Relaxed structures from a DFT study of Au on Te's site in free-standing monolayer 2H-MoTe2

They can include metastable forms and reference structures, such as a clean host or a free molecule. Learned potentials proposed many of the starting structures, and made any amorphous part.

A slab (AuMo36Te71, charge +2, net moment 1 μB), relaxed in r2SCAN+rVV10:
108
Lattice="21.2375 0 0 -10.6187 18.3922 0 0 0 20" pbc="T T F"
Te 3.683 1.902 8.101
Te 7.223 1.965 8.107
Te 17.678 2.051 8.129
Te 1.719 5.301 8.102
Te 3.543 8.336 8.108
Te 8.845 17.348 8.128
Te 14.17 2.054 8.228
Te -1.8 5.146 8.156
Te 8.812 5.087 8.239
Te 12.367 5.111 8.234
Te 15.899 5.109 8.215
Te -3.573 8.186 8.213
Te 7.042 8.152 8.239
Te 14.131 8.167 8.235
Te -0.022 8.277 8.174
Te -5.333 11.225 8.217
Te 8.84 11.219 8.233
Te 12.369 11.219 8.235
Te -1.791 11.262 8.215
Te 1.764 11.299 8.227
Te -7.085 14.27 8.213
Te -3.53 14.274 8.215
Te 0.02 14.316 8.22
Te 3.557 14.326 8.226
Te 7.094 14.308 8.229
Te 10.605 14.279 8.215
Te -8.83 17.325 8.157
Te -5.23 17.299 8.175
Te -1.72 17.335 8.227
Te 1.798 17.374 8.226
Te 5.331 17.382 8.235
Te 10.655 2.041 8.25
Te 0.061 2.078 8.256
Te 5.185 5.036 8.286
Te 10.588 8.156 8.253
Te 5.326 11.27 8.25
Mo 19.428 3.048 9.898
Mo 3.127 3.847 9.916
Mo 10.583 18.365 9.898
Mo 14.176 0.018 10.025
Mo 17.782 0.047 9.98
Mo 5.515 2.772 9.969
Mo 8.83 3.031 10.03
Mo 12.416 3.081 10.038
Mo 15.976 3.059 10.009
Mo 7.029 6.101 10.019
Mo 10.585 6.1 10.04
Mo 14.139 6.122 10.03
Mo 17.68 6.124 9.992
Mo -0.08 6.242 9.955
Mo 3.39 6.452 9.969
Mo -1.787 9.213 10.004
Mo 1.772 9.227 10.003
Mo 5.27 9.195 10.03
Mo 8.806 9.182 10.04
Mo 12.366 9.182 10.038
Mo 15.909 9.195 10.024
Mo -3.566 12.245 10.019
Mo 10.602 12.248 10.03
Mo 14.149 12.245 10.024
Mo -0.019 12.283 10.02
Mo 3.542 12.293 10.031
Mo 7.107 12.276 10.037
Mo -5.303 15.302 10.004
Mo -1.759 15.298 10.02
Mo 1.789 15.337 10.029
Mo 5.334 15.332 10.025
Mo 12.374 15.314 9.991
Mo 8.868 15.371 10.009
Mo -7.021 18.267 9.955
Mo -3.511 18.377 10.003
Mo 0.029 18.377 10.031
Au 0.782 2.493 10.876
Te 5.135 5.007 11.666
Te -8.887 17.402 11.75
Te 3.518 1.902 11.806
Te 10.646 2.038 11.818
Te 14.204 2.055 11.822
Te 17.8 2.053 11.803
Te -1.761 5.06 11.75
Te 8.792 5.083 11.826
Te 12.377 5.11 11.842
Te 15.934 5.102 11.809
Te 1.636 5.157 11.805
Te 7.029 8.137 11.825
Te -3.55 8.16 11.802
Te -0.026 8.227 11.801
Te 10.589 8.156 11.829
Te 14.145 8.166 11.829
Te -5.327 11.229 11.829
Te -1.79 11.246 11.813
Te 8.845 11.228 11.843
Te 12.375 11.232 11.828
Te 1.755 11.275 11.811
Te 5.318 11.264 11.818
Te -7.096 14.302 11.802
Te -3.544 14.283 11.813
Te 0.012 14.311 11.826
Te 3.562 14.33 11.832
Te 7.113 14.338 11.821
Te 10.616 14.313 11.809
Te -5.275 17.32 11.801
Te -1.745 17.338 11.812
Te 1.803 17.376 11.832
Te 5.373 17.407 11.786
Te 8.908 17.453 11.804
Te 7.157 1.953 11.899
Te 3.501 8.284 11.899

A slab (AuMo36Te71, charge +2, net moment 3 μB), relaxed in r2SCAN+rVV10:
108
Lattice="21.2375 0 0 -10.6187 18.3922 0 0 0 20" pbc="T T F"
Te 3.626 1.914 8.14
Te -0.067 2.003 8.093
Te 7.2 1.96 8.12
Te 17.693 2.056 8.1
Te 1.702 5.248 8.139
Te 3.528 8.319 8.12
Te 8.856 17.357 8.098
Te 10.647 2.041 8.241
Te 14.174 2.058 8.215
Te 8.801 5.084 8.236
Te 12.363 5.111 8.224
Te 15.904 5.112 8.209
Te -1.802 5.155 8.158
Te 7.034 8.143 8.236
Te -3.57 8.19 8.215
Te 10.583 8.153 8.245
Te 14.131 8.168 8.23
Te -0.024 8.269 8.186
Te -5.33 11.227 8.216
Te 8.839 11.215 8.224
Te 12.37 11.217 8.229
Te -1.788 11.263 8.216
Te 1.763 11.295 8.225
Te 5.322 11.264 8.241
Te -7.08 14.27 8.215
Te -3.527 14.276 8.215
Te 0.021 14.316 8.215
Te 3.559 14.325 8.216
Te 7.099 14.31 8.215
Te 10.61 14.281 8.208
Te -8.824 17.317 8.155
Te -5.238 17.301 8.186
Te -1.724 17.335 8.226
Te 1.798 17.376 8.216
Te 5.336 17.385 8.22
Te 5.169 5.027 8.316
Mo 19.422 3.061 9.889
Mo 10.592 18.348 9.888
Mo 14.184 0.021 10.011
Mo 17.794 0.053 9.954
Mo 5.501 2.765 9.997
Mo 8.829 3.029 10.028
Mo 12.415 3.078 10.025
Mo 15.989 3.053 9.993
Mo 3.118 3.844 9.975
Mo 7.025 6.099 10.025
Mo 10.581 6.097 10.033
Mo 14.137 6.12 10.022
Mo 17.676 6.128 9.995
Mo -0.079 6.235 9.97
Mo 3.375 6.446 9.997
Mo -1.788 9.22 10.008
Mo 1.768 9.231 10.011
Mo 5.268 9.195 10.028
Mo 8.802 9.179 10.033
Mo 12.361 9.18 10.031
Mo 15.908 9.195 10.022
Mo -3.563 12.248 10.019
Mo 10.6 12.247 10.022
Mo 14.147 12.242 10.021
Mo -0.016 12.287 10.019
Mo 3.544 12.295 10.023
Mo 7.104 12.277 10.024
Mo -5.296 15.297 10.008
Mo -1.755 15.298 10.019
Mo 1.792 15.339 10.02
Mo 5.341 15.338 10.011
Mo 12.375 15.309 9.995
Mo 8.869 15.385 9.993
Mo -7.03 18.268 9.969
Mo -3.508 18.372 10.01
Mo 0.033 18.378 10.023
Au 0.733 2.462 10.856
Te 5.139 5.01 11.69
Te 3.535 1.9 11.832
Te 10.649 2.037 11.811
Te 14.211 2.057 11.806
Te 17.809 2.053 11.791
Te -1.77 5.064 11.752
Te 8.793 5.08 11.824
Te 12.375 5.107 11.831
Te 15.929 5.096 11.8
Te 1.643 5.175 11.833
Te 7.027 8.139 11.824
Te -3.553 8.165 11.804
Te -0.029 8.23 11.808
Te 10.584 8.154 11.822
Te 14.141 8.164 11.822
Te -5.328 11.229 11.826
Te 8.841 11.228 11.831
Te 12.371 11.229 11.822
Te -1.788 11.253 11.816
Te 1.758 11.284 11.811
Te 5.32 11.268 11.811
Te -7.093 14.297 11.803
Te -3.536 14.282 11.816
Te 0.02 14.316 11.824
Te 3.569 14.335 11.82
Te 7.118 14.343 11.805
Te 10.609 14.312 11.799
Te -5.275 17.316 11.807
Te -1.736 17.337 11.811
Te -8.889 17.39 11.753
Te 1.811 17.379 11.821
Te 5.382 17.411 11.769
Te 8.914 17.46 11.792
Te 7.168 1.95 11.906
Te 3.504 8.297 11.907

A slab (AuMo36Te71, charge +2, net moment 1 μB), relaxed in r2SCAN+rVV10:
108
Lattice="21.2375 0 0 -10.6187 18.3922 0 0 0 20" pbc="T T F"
Te 0 2.048 8.188
Te 3.539 2.067 8.166
Te 7.079 2.052 8.223
Te 10.619 2.052 8.24
Te 14.16 2.052 8.221
Te 17.699 2.065 8.165
Te -1.785 5.097 8.163
Te 1.787 5.096 8.162
Te 5.304 5.111 8.244
Te 8.851 5.114 8.237
Te 12.387 5.112 8.236
Te 15.932 5.111 8.246
Te -3.546 8.172 8.222
Te -0.001 8.155 8.247
Te 3.548 8.173 8.224
Te 7.081 8.176 8.234
Te 10.618 8.179 8.242
Te 14.158 8.177 8.235
Te -5.313 11.241 8.242
Te -1.77 11.238 8.229
Te 1.771 11.237 8.228
Te 5.312 11.241 8.243
Te 8.852 11.24 8.235
Te 12.385 11.239 8.236
Te -7.084 14.304 8.226
Te -3.546 14.307 8.229
Te -0.001 14.309 8.237
Te 3.546 14.307 8.227
Te 7.085 14.303 8.226
Te 10.618 14.313 8.241
Te -8.871 17.363 8.168
Te -5.328 17.385 8.24
Te -1.772 17.377 8.231
Te 1.772 17.375 8.231
Te 5.327 17.385 8.242
Te 8.871 17.364 8.165
Mo 3.462 0.045 9.991
Mo 7.075 0.019 10.024
Mo 10.62 0.005 10.031
Mo 14.159 0.023 10.024
Mo 17.778 0.044 9.991
Mo 5.289 3.045 10.02
Mo 15.951 3.042 10.02
Mo 1.787 3.078 9.952
Mo 8.836 3.07 10.034
Mo 12.403 3.068 10.034
Mo 19.448 3.079 9.951
Mo 0.002 6.037 9.991
Mo -3.499 6.124 10.02
Mo 3.499 6.123 10.02
Mo 7.084 6.135 10.034
Mo 10.621 6.134 10.038
Mo 14.152 6.137 10.034
Mo -5.305 9.188 10.034
Mo -1.792 9.188 10.024
Mo 1.789 9.189 10.024
Mo 5.31 9.187 10.034
Mo 8.844 9.199 10.038
Mo 12.393 9.197 10.038
Mo -3.535 12.263 10.031
Mo 0.003 12.255 10.028
Mo 3.532 12.266 10.031
Mo 7.091 12.267 10.034
Mo 10.619 12.264 10.034
Mo 14.147 12.269 10.034
Mo -5.323 15.327 10.024
Mo -1.782 15.332 10.028
Mo 1.782 15.329 10.028
Mo 5.324 15.325 10.024
Mo -8.842 15.358 10.02
Mo 8.84 15.363 10.02
Mo 10.618 18.38 9.954
Au -0.002 2.053 11.748
Te 3.481 2.049 11.806
Te 7.062 2.047 11.83
Te 10.618 2.049 11.826
Te 14.177 2.048 11.832
Te 17.758 2.047 11.807
Te -1.74 5.054 11.811
Te 1.742 5.054 11.812
Te 5.294 5.105 11.809
Te 8.847 5.111 11.836
Te 12.391 5.109 11.836
Te 15.943 5.104 11.807
Te -0.001 8.125 11.781
Te -3.534 8.159 11.831
Te 3.535 8.16 11.829
Te 7.076 8.174 11.838
Te 10.618 8.179 11.835
Te 14.163 8.175 11.837
Te -5.31 11.243 11.825
Te -1.767 11.232 11.826
Te 1.768 11.231 11.828
Te 5.309 11.243 11.823
Te 8.852 11.245 11.837
Te 12.386 11.244 11.836
Te -7.088 14.321 11.827
Te -3.55 14.312 11.826
Te -0.001 14.309 11.819
Te 3.55 14.313 11.828
Te 7.09 14.32 11.827
Te 10.618 14.325 11.812
Te -8.883 17.422 11.807
Te -5.354 17.4 11.788
Te -1.779 17.378 11.824
Te 1.779 17.376 11.824
Te 5.353 17.4 11.786
Te 8.884 17.423 11.81

A slab (AuMo36Te71, net moment 1 μB), relaxed in r2SCAN+rVV10:
108
Lattice="21.2375 0 0 -10.6187 18.3922 0 0 0 20" pbc="T T F"
Te -1.786 5.141 8.148
Te -8.831 17.338 8.15
Te -0.021 2.031 8.213
Te 7.076 2.049 8.243
Te 14.153 2.048 8.239
Te 3.528 2.061 8.194
Te 17.686 2.052 8.188
Te 1.78 5.093 8.193
Te -3.545 8.189 8.231
Te 3.544 8.17 8.244
Te 14.156 8.177 8.247
Te -1.767 11.245 8.239
Te 1.774 11.241 8.243
Te 12.389 11.236 8.249
Te -7.07 14.293 8.233
Te -3.535 14.306 8.239
Te 3.543 14.304 8.246
Te 7.081 14.298 8.241
Te -1.768 17.373 8.243
Te 1.771 17.373 8.246
Te 8.849 17.354 8.188
Te 10.615 2.047 8.263
Te 5.303 5.105 8.265
Te 8.847 5.111 8.257
Te 12.387 5.112 8.254
Te 15.932 5.112 8.255
Te 0.003 8.17 8.253
Te 7.08 8.171 8.258
Te 10.617 8.174 8.267
Te -5.308 11.241 8.256
Te 5.312 11.235 8.265
Te 8.851 11.237 8.256
Te 0.004 14.307 8.255
Te 10.623 14.306 8.258
Te -5.315 17.376 8.254
Te 5.316 17.373 8.251
Mo -1.805 3.158 9.941
Mo -10.558 18.314 9.942
Mo 3.479 0.026 10.002
Mo 7.086 0.012 10.037
Mo 14.156 0.011 10.037
Mo 17.736 0.021 10.01
Mo 5.284 3.04 10.037
Mo 15.939 3.047 10.025
Mo 1.763 3.064 9.974
Mo 12.398 3.069 10.048
Mo -3.497 6.143 10.019
Mo -0.007 6.068 10.001
Mo 3.505 6.123 10.038
Mo 14.156 6.141 10.043
Mo -1.783 9.201 10.031
Mo 1.784 9.197 10.037
Mo 15.929 9.189 10.042
Mo -3.529 12.268 10.04
Mo 0.002 12.252 10.04
Mo 3.533 12.265 10.046
Mo 10.626 12.254 10.046
Mo 14.153 12.266 10.044
Mo -5.313 15.313 10.032
Mo -1.777 15.333 10.04
Mo 1.78 15.332 10.043
Mo 5.318 15.319 10.039
Mo 8.839 15.347 10.028
Mo -8.817 15.357 10.022
Mo -0.001 18.385 10.045
Mo 8.834 3.07 10.05
Mo 7.08 6.131 10.053
Mo 10.618 6.124 10.055
Mo 5.307 9.18 10.052
Mo 8.843 9.198 10.056
Mo 12.397 9.2 10.051
Mo 7.088 12.268 10.051
Au -0.053 2.013 11.692
Te 3.47 2.036 11.814
Te 7.06 2.041 11.841
Te 10.618 2.043 11.834
Te 14.178 2.046 11.837
Te 17.766 2.063 11.796
Te -1.746 5.087 11.829
Te 1.728 5.055 11.814
Te 5.288 5.096 11.825
Te 12.398 5.109 11.845
Te 15.953 5.107 11.805
Te -0.001 8.139 11.793
Te -3.532 8.167 11.831
Te 3.528 8.159 11.841
Te 10.621 8.175 11.843
Te 14.165 8.174 11.846
Te -5.305 11.242 11.829
Te -1.767 11.235 11.836
Te 1.768 11.234 11.839
Te 5.309 11.239 11.836
Te 8.854 11.247 11.848
Te 12.393 11.244 11.847
Te -7.081 14.315 11.834
Te -3.543 14.31 11.836
Te 0.001 14.306 11.827
Te 3.547 14.31 11.84
Te 7.091 14.321 11.839
Te 10.629 14.328 11.808
Te -8.858 17.403 11.831
Te -5.342 17.388 11.794
Te -1.776 17.373 11.839
Te 1.778 17.375 11.839
Te 5.338 17.388 11.808
Te 8.898 17.42 11.798
Te 8.845 5.106 11.851
Te 7.075 8.171 11.852

A slab (AuMo36Te71, net moment 3 μB), relaxed in r2SCAN+rVV10:
108
Lattice="21.2375 0 0 -10.6187 18.3922 0 0 0 20" pbc="T T F"
Te -1.78 5.159 8.146
Te -8.813 17.337 8.147
Te 0.003 2.045 8.234
Te 3.569 2.03 8.182
Te 7.094 2.044 8.238
Te 17.676 2.033 8.206
Te 1.773 5.144 8.179
Te 15.928 5.115 8.245
Te 3.546 8.189 8.239
Te -1.768 11.25 8.249
Te -3.531 14.302 8.249
Te 10.624 14.302 8.245
Te 5.289 17.359 8.228
Te 8.827 17.355 8.203
Te 10.618 2.046 8.258
Te 14.152 2.047 8.251
Te 5.302 5.106 8.261
Te 8.849 5.11 8.258
Te 12.387 5.111 8.263
Te -3.544 8.182 8.257
Te 0.003 8.189 8.252
Te 7.08 8.175 8.258
Te 10.616 8.173 8.264
Te 14.154 8.178 8.259
Te -5.307 11.242 8.261
Te 5.31 11.239 8.258
Te 8.85 11.238 8.263
Te 12.389 11.235 8.259
Te 1.772 11.25 8.252
Te -7.076 14.298 8.257
Te 0.003 14.307 8.257
Te 3.539 14.304 8.255
Te 7.078 14.298 8.252
Te -5.297 17.367 8.252
Te -1.761 17.369 8.252
Te 1.769 17.372 8.255
Mo 1.849 3.117 9.941
Mo -1.834 3.184 9.946
Mo 10.683 18.273 9.947
Mo 7.093 0.01 10.04
Mo 5.305 3.028 10.026
Mo 15.938 3.068 10.031
Mo -3.511 6.111 10.03
Mo -0.022 6.106 10.012
Mo 3.503 6.146 10.026
Mo 7.079 6.132 10.049
Mo -1.77 9.211 10.042
Mo 1.785 9.205 10.04
Mo 0.001 12.263 10.05
Mo -5.298 15.321 10.042
Mo 5.311 15.337 10.044
Mo 8.857 15.336 10.031
Mo -8.854 15.362 10.031
Mo -7.113 18.384 10.013
Mo 3.55 18.39 10.043
Mo 7.054 18.375 10.021
Mo 10.622 0.002 10.051
Mo 8.845 3.066 10.051
Mo 12.388 3.064 10.053
Mo 10.617 6.131 10.058
Mo 14.167 6.134 10.05
Mo 5.308 9.194 10.051
Mo 8.848 9.195 10.058
Mo 12.385 9.194 10.059
Mo 15.922 9.196 10.053
Mo -3.533 12.266 10.052
Mo 3.542 12.265 10.051
Mo 7.077 12.262 10.053
Mo 10.625 12.268 10.051
Mo 14.155 12.257 10.054
Mo -1.769 15.328 10.05
Mo 1.773 15.329 10.051
Au -0.039 2.017 11.591
Te 3.489 2.039 11.808
Te 7.067 2.043 11.842
Te 10.617 2.045 11.847
Te 14.175 2.047 11.835
Te 17.75 2.046 11.797
Te 1.74 5.072 11.811
Te 5.28 5.093 11.807
Te 8.84 5.107 11.849
Te 12.394 5.108 11.846
Te 15.949 5.105 11.829
Te -3.53 8.161 11.828
Te 0.004 8.16 11.81
Te 3.532 8.165 11.841
Te 7.073 8.169 11.849
Te -5.306 11.242 11.846
Te -1.767 11.24 11.848
Te 1.771 11.239 11.844
Te 5.308 11.238 11.847
Te 8.851 11.245 11.847
Te -7.087 14.321 11.828
Te -3.538 14.309 11.848
Te 0.002 14.307 11.844
Te 3.546 14.309 11.843
Te 7.09 14.318 11.835
Te 10.625 14.325 11.83
Te -5.32 17.383 11.811
Te -1.77 17.374 11.843
Te 1.776 17.375 11.843
Te 5.309 17.371 11.843
Te 8.875 17.413 11.802
Te -1.743 5.092 11.85
Te 10.616 8.173 11.854
Te 14.16 8.173 11.851
Te 12.388 11.242 11.852
Te -8.852 17.402 11.85

A slab (AuMo36Te71, charge +1), relaxed in r2SCAN+rVV10:
108
Lattice="21.2375 0 0 -10.6187 18.3922 0 0 0 20" pbc="T T F"
Te 0.002 2.046 8.189
Te 7.082 2.049 8.222
Te 10.619 2.047 8.245
Te 3.539 2.066 8.164
Te 14.158 2.051 8.225
Te 17.702 2.069 8.167
Te -1.785 5.099 8.167
Te 1.787 5.099 8.167
Te 5.307 5.107 8.248
Te 8.85 5.111 8.235
Te 12.388 5.112 8.236
Te 15.933 5.109 8.248
Te -3.544 8.173 8.224
Te 0.002 8.156 8.246
Te 3.546 8.173 8.223
Te 7.081 8.175 8.234
Te 10.619 8.175 8.247
Te 14.157 8.175 8.235
Te -5.31 11.238 8.246
Te -1.771 11.236 8.227
Te 1.772 11.236 8.227
Te 5.311 11.237 8.246
Te 8.85 11.238 8.235
Te 12.388 11.238 8.235
Te -7.082 14.301 8.224
Te -3.543 14.305 8.226
Te 0 14.305 8.244
Te 3.544 14.305 8.227
Te 7.084 14.301 8.226
Te 10.62 14.31 8.246
Te -8.866 17.363 8.165
Te -5.327 17.381 8.246
Te -1.771 17.373 8.226
Te 1.774 17.374 8.228
Te 5.329 17.381 8.245
Te 8.869 17.363 8.166
Mo 3.461 0.049 9.989
Mo 7.083 0.018 10.022
Mo 14.159 0.018 10.023
Mo 17.777 0.048 9.989
Mo 5.288 3.036 10.018
Mo 15.952 3.04 10.019
Mo 1.789 3.078 9.95
Mo 8.835 3.072 10.033
Mo 12.402 3.072 10.033
Mo 19.455 3.078 9.952
Mo 0.001 6.042 9.991
Mo -3.502 6.125 10.02
Mo 3.503 6.126 10.019
Mo 7.087 6.136 10.033
Mo 10.618 6.124 10.037
Mo 14.152 6.137 10.033
Mo -1.785 9.189 10.024
Mo 1.788 9.19 10.024
Mo 5.309 9.18 10.033
Mo 8.843 9.2 10.037
Mo 12.395 9.199 10.037
Mo 15.93 9.181 10.033
Mo 0.001 12.245 10.027
Mo -3.531 12.266 10.029
Mo 3.532 12.266 10.03
Mo 7.091 12.269 10.033
Mo 10.619 12.255 10.033
Mo 14.147 12.27 10.033
Mo -5.322 15.316 10.022
Mo -1.784 15.335 10.026
Mo 1.784 15.334 10.027
Mo 5.323 15.318 10.023
Mo -8.835 15.362 10.018
Mo 8.838 15.362 10.019
Mo 0 18.384 10.029
Mo 10.62 18.375 9.95
Au 0.004 2.044 11.743
Te 3.482 2.049 11.806
Te 7.064 2.044 11.827
Te 10.619 2.043 11.818
Te 14.175 2.046 11.826
Te 17.76 2.049 11.806
Te -1.74 5.058 11.807
Te 1.744 5.058 11.807
Te 5.296 5.101 11.801
Te 8.846 5.108 11.835
Te 12.392 5.109 11.834
Te 15.943 5.103 11.803
Te 0.002 8.126 11.782
Te -3.532 8.161 11.827
Te 3.534 8.16 11.828
Te 7.077 8.173 11.836
Te 10.619 8.175 11.828
Te 14.161 8.174 11.835
Te -5.308 11.24 11.818
Te -1.768 11.23 11.826
Te 1.769 11.231 11.827
Te 5.308 11.239 11.819
Te 8.85 11.243 11.835
Te 12.389 11.244 11.834
Te -7.087 14.319 11.826
Te -3.547 14.311 11.826
Te 0 14.305 11.81
Te 3.548 14.311 11.826
Te 7.089 14.318 11.825
Te 10.62 14.322 11.802
Te -8.88 17.423 11.806
Te -5.352 17.396 11.778
Te -1.778 17.374 11.825
Te 1.78 17.374 11.824
Te 5.355 17.397 11.78
Te 8.882 17.423 11.804

A slab (AuMo36Te71, charge +1, net moment 2 μB), relaxed in r2SCAN+rVV10:
108
Lattice="21.2375 0 0 -10.6187 18.3922 0 0 0 20" pbc="T T F"
Te -1.785 5.156 8.127
Te -8.819 17.333 8.128
Te -0.017 2.034 8.232
Te 17.687 2.043 8.219
Te 3.532 2.06 8.203
Te 7.08 2.053 8.248
Te 1.781 5.097 8.201
Te 15.93 5.119 8.249
Te 3.549 8.172 8.248
Te -1.766 11.246 8.247
Te -3.534 14.307 8.247
Te 10.629 14.301 8.249
Te 5.299 17.364 8.233
Te 8.843 17.36 8.217
Te 10.614 2.05 8.262
Te 14.155 2.053 8.254
Te 5.303 5.106 8.271
Te 8.848 5.113 8.263
Te 12.387 5.113 8.265
Te -3.546 8.183 8.251
Te 0.007 8.169 8.264
Te 7.082 8.171 8.262
Te 10.616 8.173 8.264
Te 14.153 8.179 8.253
Te -5.307 11.242 8.258
Te 1.776 11.242 8.252
Te 5.313 11.233 8.262
Te 8.852 11.236 8.265
Te 12.39 11.232 8.254
Te -7.076 14.296 8.251
Te 0.004 14.308 8.258
Te 3.546 14.304 8.259
Te 7.085 14.297 8.254
Te -5.314 17.381 8.264
Te -1.766 17.376 8.253
Te 1.772 17.377 8.259
Mo 3.462 0.021 10.013
Mo 7.086 0.019 10.045
Mo 14.177 0.005 10.048
Mo 5.288 3.038 10.045
Mo 1.777 3.074 9.985
Mo 15.942 3.076 10.036
Mo -1.805 3.222 9.952
Mo -3.495 6.113 10.031
Mo -0.018 6.057 10.012
Mo 3.504 6.127 10.045
Mo -1.776 9.201 10.041
Mo 1.79 9.195 10.045
Mo -3.532 12.267 10.049
Mo 0.003 12.257 10.049
Mo -5.31 15.32 10.041
Mo -1.773 15.332 10.049
Mo 5.323 15.34 10.048
Mo 8.864 15.334 10.036
Mo -8.843 15.374 10.032
Mo -10.504 18.283 9.952
Mo 7.066 18.382 10.025
Mo 10.619 0.005 10.054
Mo 8.839 3.071 10.058
Mo 12.39 3.066 10.056
Mo 7.079 6.131 10.059
Mo 10.617 6.132 10.061
Mo 14.167 6.141 10.051
Mo 5.31 9.185 10.058
Mo 8.85 9.194 10.061
Mo 12.387 9.195 10.057
Mo 15.922 9.194 10.051
Mo 3.544 12.26 10.054
Mo 7.08 12.262 10.056
Mo 10.632 12.263 10.052
Mo 14.153 12.257 10.051
Mo 1.776 15.331 10.052
Au -0.087 1.996 11.656
Te 3.475 2.038 11.824
Te 14.178 2.052 11.842
Te 17.762 2.06 11.793
Te 1.732 5.06 11.826
Te 5.29 5.098 11.831
Te 15.95 5.116 11.831
Te 0.005 8.14 11.803
Te -3.533 8.164 11.831
Te -5.305 11.243 11.843
Te -1.766 11.236 11.846
Te 1.771 11.235 11.847
Te -7.086 14.316 11.832
Te -3.542 14.311 11.846
Te 0.001 14.306 11.842
Te 3.55 14.309 11.845
Te 7.096 14.317 11.842
Te 10.635 14.32 11.831
Te -5.34 17.393 11.803
Te -1.774 17.375 11.846
Te 1.778 17.378 11.844
Te 5.318 17.375 11.849
Te 8.894 17.415 11.795
Te 7.064 2.045 11.852
Te 10.616 2.047 11.851
Te -1.744 5.103 11.873
Te 8.845 5.109 11.858
Te 12.396 5.112 11.85
Te 3.534 8.162 11.851
Te 7.078 8.171 11.859
Te 10.619 8.174 11.858
Te 14.16 8.177 11.855
Te 5.311 11.236 11.851
Te 8.855 11.244 11.85
Te 12.392 11.239 11.855
Te -8.844 17.397 11.873

A slab (AuMo36Te71, charge +1), relaxed in HSE06:
108
Lattice="21.0747 0 0 -10.5374 18.2512 0 0 0 20" pbc="T T F"
Te 0 2.029 8.191
Te 7.026 2.036 8.227
Te 14.049 2.036 8.227
Te 3.507 2.053 8.175
Te 17.568 2.053 8.175
Te -1.774 5.054 8.175
Te 1.774 5.054 8.175
Te 8.783 5.074 8.238
Te 12.292 5.074 8.238
Te -3.519 8.109 8.228
Te 3.519 8.109 8.228
Te 7.029 8.112 8.238
Te 14.046 8.112 8.238
Te -1.758 11.15 8.232
Te 1.758 11.15 8.232
Te 8.783 11.151 8.238
Te 12.292 11.151 8.238
Te -7.031 14.192 8.227
Te -3.517 14.196 8.231
Te 0 14.196 8.248
Te 3.517 14.196 8.232
Te 7.031 14.192 8.228
Te -8.805 17.231 8.175
Te -1.759 17.242 8.231
Te 1.759 17.242 8.232
Te 8.805 17.231 8.175
Te 10.538 2.033 8.252
Te 5.268 5.07 8.25
Te 15.807 5.07 8.25
Te 0 8.091 8.251
Te 10.538 8.112 8.253
Te -5.272 11.152 8.252
Te 5.273 11.152 8.252
Te 10.537 14.197 8.25
Te -5.287 17.249 8.251
Te 5.288 17.249 8.251
Mo 3.432 0.048 9.988
Mo 7.027 0.02 10.019
Mo 14.048 0.02 10.019
Mo 17.643 0.048 9.988
Mo 1.763 3.047 9.953
Mo 5.247 3.017 10.016
Mo 15.828 3.018 10.016
Mo 19.312 3.047 9.954
Mo 8.766 3.051 10.029
Mo 12.309 3.051 10.03
Mo 0 5.991 9.988
Mo -3.479 6.078 10.016
Mo 3.48 6.078 10.016
Mo 7.033 6.089 10.03
Mo 10.538 6.077 10.034
Mo 14.042 6.089 10.03
Mo -1.774 9.118 10.019
Mo 1.774 9.118 10.019
Mo 5.269 9.108 10.03
Mo 8.775 9.13 10.034
Mo 12.301 9.13 10.034
Mo 15.806 9.108 10.03
Mo -3.505 12.172 10.026
Mo 0 12.151 10.023
Mo 3.505 12.173 10.026
Mo 7.04 12.177 10.03
Mo 10.537 12.159 10.03
Mo 14.034 12.177 10.03
Mo -8.77 15.242 10.016
Mo -5.284 15.199 10.019
Mo -1.771 15.218 10.023
Mo 1.771 15.218 10.023
Mo 5.285 15.199 10.019
Mo 8.771 15.242 10.016
Mo 0 18.243 10.026
Mo 10.537 18.244 9.954
Au 0.001 2.029 11.803
Te 3.456 2.032 11.796
Te 7.01 2.031 11.816
Te 10.537 2.029 11.805
Te 14.066 2.031 11.817
Te 17.619 2.032 11.796
Te -1.73 5.02 11.796
Te 1.731 5.02 11.796
Te 5.258 5.064 11.794
Te 8.779 5.07 11.825
Te 12.296 5.07 11.825
Te 15.817 5.064 11.794
Te -3.506 8.098 11.817
Te 0 8.063 11.769
Te 3.507 8.098 11.816
Te 7.024 8.11 11.825
Te 10.538 8.112 11.817
Te 14.051 8.11 11.825
Te -1.755 11.144 11.814
Te 1.756 11.144 11.814
Te -5.269 11.154 11.805
Te 5.27 11.154 11.806
Te 8.783 11.157 11.825
Te 12.293 11.157 11.825
Te -7.035 14.209 11.816
Te -3.521 14.202 11.814
Te 0 14.196 11.799
Te 3.521 14.202 11.814
Te 7.035 14.209 11.817
Te 10.538 14.209 11.794
Te -1.765 17.242 11.814
Te 1.766 17.242 11.814
Te -8.812 17.286 11.796
Te -5.311 17.263 11.768
Te 5.311 17.263 11.769
Te 8.812 17.286 11.796
